Relaxed structures: F-43m YNiSb(110) on Fd-3m Si(110)

3 cells of YNiSb(110) on 4 of Si(110), with [1-1-2] along [1-10]; the film is strained by −0.7% and −0.7% in the plane and +0.5% along its normal. The learned potential PET-MAD placed the film on the substrate, for up to three pairs of terminations. DFT then relaxed up to 6 Å on each side of the interface, with the rest of the substrate held and the rest of the film rigid, and the same atoms of each slab alone.

The interface (8 H, 30 Ni, 30 Sb, 96 Si and 30 Y atoms), relaxed in r2SCAN+rVV10:
194
Lattice="7.6806 0 0 0 10.862 0 0 0 60.48" pbc="T T F"
H 0.008 2.223 7.84
H 3.848 2.223 7.84
H 1.932 4.58 7.84
H 5.772 4.58 7.84
H 0.008 7.654 7.84
H 3.848 7.654 7.84
H 1.932 10.011 7.84
H 5.772 10.011 7.84
Si 1.927 0.02 9.055
Si 5.768 0.02 9.055
Si 0.008 1.355 9.056
Si 3.849 1.355 9.056
Si 1.927 5.451 9.055
Si 5.768 5.451 9.055
Si 0.008 6.786 9.056
Si 3.849 6.786 9.056
Si 0.006 2.723 10.956
Si 3.846 2.723 10.956
Si 1.927 4.077 10.954
Si 5.767 4.077 10.954
Si 0.006 8.154 10.956
Si 3.846 8.154 10.956
Si 1.927 9.508 10.954
Si 5.767 9.508 10.954
Si 1.922 0.004 12.87
Si 5.763 0.004 12.87
Si 0.004 1.359 12.868
Si 3.844 1.359 12.868
Si 1.922 5.435 12.87
Si 5.763 5.435 12.87
Si 0.004 6.79 12.868
Si 3.844 6.79 12.868
Si 0 2.716 14.783
Si 3.84 2.716 14.783
Si 1.92 4.073 14.783
Si 5.76 4.073 14.783
Si 0 8.146 14.783
Si 3.84 8.146 14.783
Si 1.92 9.504 14.783
Si 5.76 9.504 14.783
Si 1.92 0 16.703
Si 5.76 0 16.703
Si 0 1.358 16.703
Si 3.84 1.358 16.703
Si 1.92 5.431 16.703
Si 5.76 5.431 16.703
Si 0 6.789 16.703
Si 3.84 6.789 16.703
Si 0 2.716 18.623
Si 3.84 2.716 18.623
Si 1.92 4.073 18.623
Si 5.76 4.073 18.623
Si 0 8.146 18.623
Si 3.84 8.146 18.623
Si 1.92 9.504 18.623
Si 5.76 9.504 18.623
Si 1.92 0 20.543
Si 5.76 0 20.543
Si 0 1.358 20.543
Si 3.84 1.358 20.543
Si 1.92 5.431 20.543
Si 5.76 5.431 20.543
Si 0 6.789 20.543
Si 3.84 6.789 20.543
Si 0 2.716 22.463
Si 3.84 2.716 22.463
Si 1.92 4.073 22.463
Si 5.76 4.073 22.463
Si 0 8.146 22.463
Si 3.84 8.146 22.463
Si 1.92 9.504 22.463
Si 5.76 9.504 22.463
Si 1.92 0 24.384
Si 5.76 0 24.384
Si 0 1.358 24.384
Si 3.84 1.358 24.384
Si 1.92 5.431 24.384
Si 5.76 5.431 24.384
Si 0 6.789 24.384
Si 3.84 6.789 24.384
Si 1.866 3.938 26.219
Si 3.855 8.234 26.231
Si 5.748 4.033 26.286
Si 7.679 8.233 26.262
Si 7.612 2.617 26.358
Si 3.844 2.661 26.354
Si 1.932 9.584 26.353
Si 5.764 9.59 26.371
Si 1.867 5.44 27.951
Si 3.8 6.707 27.951
Si 5.776 5.473 28.129
Si 7.652 6.845 28.108
Si 1.919 0.116 28.314
Si 3.887 1.435 28.411
Si 7.645 1.381 28.411
Si 5.713 10.752 28.477
Si 3.358 7.739 29.939
Si 1.705 9.356 30.012
Si 6.008 4.241 30.116
Si 1.984 4.561 30.069
Si 3.988 3.021 30.241
Si 7.571 7.859 30.217
Si 0.199 2.811 30.331
Si 5.433 9.173 30.376
Ni 1.713 6.516 31.376
Y 7.439 10.727 32.146
Sb 7.27 5.238 32.401
Y 4.778 7.106 32.369
Sb 4.861 1.668 32.519
Ni 7.372 2.513 32.533
Ni 4.89 9.895 32.492
Y 2.229 3.567 32.585
Sb 2.406 9.08 32.559
Y 1.059 7.089 34.523
Ni 6.159 6.252 34.616
Sb 6.154 8.967 34.6
Ni 0.989 9.842 34.601
Sb 0.956 1.648 34.665
Ni 3.575 2.586 34.717
Y 6.127 3.501 34.746
Sb 3.614 5.31 34.758
Y 3.579 10.792 34.765
Ni 7.405 2.6 36.937
Y 2.276 3.502 36.92
Sb 7.429 5.351 36.889
Ni 2.271 6.253 36.904
Y 4.873 7.151 36.902
Sb 2.266 8.919 36.886
Ni 4.851 9.846 36.934
Y 7.407 10.735 36.904
Sb 4.849 1.706 36.954
Sb 1.005 1.705 39.149
Sb 3.565 5.326 39.149
Sb 6.126 8.947 39.149
Ni 3.562 2.612 39.151
Y 6.128 3.513 39.151
Ni 6.122 6.233 39.151
Y 1.007 7.133 39.151
Ni 1.002 9.853 39.151
Y 3.568 10.754 39.151
Sb 4.846 1.705 41.393
Ni 7.402 2.612 41.395
Y 2.288 3.513 41.395
Sb 7.406 5.326 41.393
Ni 2.282 6.233 41.395
Y 4.848 7.133 41.395
Sb 2.285 8.947 41.393
Ni 4.842 9.853 41.395
Y 7.408 10.754 41.395
Sb 1.005 1.705 43.637
Ni 3.562 2.612 43.638
Y 6.128 3.513 43.638
Sb 3.565 5.326 43.637
Ni 6.122 6.233 43.638
Y 1.007 7.133 43.638
Sb 6.126 8.947 43.637
Ni 1.002 9.853 43.638
Y 3.568 10.754 43.638
Sb 4.846 1.705 45.881
Ni 7.402 2.612 45.882
Y 2.288 3.513 45.882
Sb 7.406 5.326 45.881
Ni 2.282 6.233 45.882
Y 4.848 7.133 45.882
Sb 2.285 8.947 45.881
Ni 4.842 9.853 45.882
Y 7.408 10.754 45.882
Sb 1.005 1.705 48.124
Ni 3.562 2.612 48.126
Y 6.128 3.513 48.126
Sb 3.565 5.326 48.124
Ni 6.122 6.233 48.126
Y 1.007 7.133 48.126
Sb 6.126 8.947 48.124
Ni 1.002 9.853 48.126
Y 3.568 10.754 48.126
Sb 4.854 1.698 50.379
Ni 7.384 2.624 50.366
Y 2.283 3.516 50.36
Sb 7.414 5.319 50.379
Ni 2.264 6.244 50.366
Y 4.843 7.136 50.36
Sb 2.294 8.939 50.379
Ni 4.824 9.865 50.366
Y 7.403 10.757 50.36
Ni 3.512 2.643 52.427
Ni 6.073 6.263 52.427
Ni 0.952 9.884 52.427
Y 6.163 3.487 52.625
Y 1.043 7.107 52.625
Y 3.603 10.728 52.625
Sb 1.05 1.669 52.676
Sb 3.61 5.29 52.676
Sb 6.17 8.911 52.676

The strained slab of F-43m YNiSb(110) alone (30 Ni, 30 Sb and 30 Y atoms), relaxed in r2SCAN+rVV10:
90
Lattice="7.6806 0 0 0 10.862 0 0 0 33.6" pbc="T T F"
Sb 4.832 1.704 6.635
Sb 7.392 5.325 6.635
Sb 2.272 8.945 6.635
Y 2.263 3.519 6.717
Y 4.823 7.14 6.717
Y 7.383 10.761 6.717
Ni 7.337 2.647 6.92
Ni 2.217 6.268 6.92
Ni 4.777 9.889 6.92
Sb 0.978 1.713 8.931
Ni 3.471 2.67 8.95
Y 6.086 3.534 8.948
Sb 3.538 5.334 8.931
Ni 6.032 6.29 8.95
Y 0.966 7.154 8.948
Sb 6.098 8.955 8.931
Ni 0.911 9.911 8.95
Y 3.526 10.775 8.948
Sb 4.797 1.729 11.192
Ni 7.367 2.63 11.199
Y 2.24 3.539 11.184
Sb 7.357 5.35 11.192
Ni 2.247 6.251 11.199
Y 4.801 7.16 11.184
Sb 2.237 8.971 11.192
Ni 4.807 9.872 11.199
Y 7.361 10.78 11.184
Sb 0.965 1.726 13.425
Ni 3.522 2.633 13.427
Y 6.088 3.533 13.427
Sb 3.525 5.347 13.425
Ni 6.082 6.253 13.427
Y 0.967 7.154 13.427
Sb 6.086 8.967 13.425
Ni 0.962 9.874 13.427
Y 3.527 10.774 13.427
Sb 4.805 1.726 15.669
Ni 7.362 2.633 15.67
Y 2.247 3.533 15.67
Sb 7.366 5.347 15.669
Ni 2.242 6.253 15.67
Y 4.808 7.154 15.67
Sb 2.245 8.967 15.669
Ni 4.802 9.874 15.67
Y 7.368 10.774 15.67
Sb 0.965 1.726 17.913
Ni 3.522 2.633 17.914
Y 6.088 3.533 17.914
Sb 3.525 5.347 17.913
Ni 6.082 6.253 17.914
Y 0.967 7.154 17.914
Sb 6.086 8.967 17.913
Ni 0.962 9.874 17.914
Y 3.527 10.774 17.914
Sb 4.805 1.726 20.156
Ni 7.362 2.633 20.158
Y 2.247 3.533 20.158
Sb 7.366 5.347 20.156
Ni 2.242 6.253 20.158
Y 4.808 7.154 20.158
Sb 2.245 8.967 20.156
Ni 4.802 9.874 20.158
Y 7.368 10.774 20.158
Sb 0.965 1.726 22.4
Ni 3.522 2.633 22.402
Y 6.088 3.533 22.402
Sb 3.525 5.347 22.4
Ni 6.082 6.253 22.402
Y 0.967 7.154 22.402
Sb 6.086 8.967 22.4
Ni 0.962 9.874 22.402
Y 3.527 10.774 22.402
Ni 7.344 2.644 24.641
Y 2.243 3.536 24.636
Ni 2.224 6.265 24.641
Y 4.803 7.157 24.636
Ni 4.784 9.886 24.641
Y 7.363 10.777 24.636
Sb 4.814 1.718 24.655
Sb 7.374 5.339 24.655
Sb 2.254 8.96 24.655
Ni 3.472 2.663 26.703
Ni 6.032 6.284 26.703
Ni 0.912 9.905 26.703
Y 6.123 3.507 26.901
Y 1.003 7.128 26.901
Y 3.563 10.748 26.901
Sb 1.01 1.69 26.952
Sb 3.57 5.31 26.952
Sb 6.13 8.931 26.952
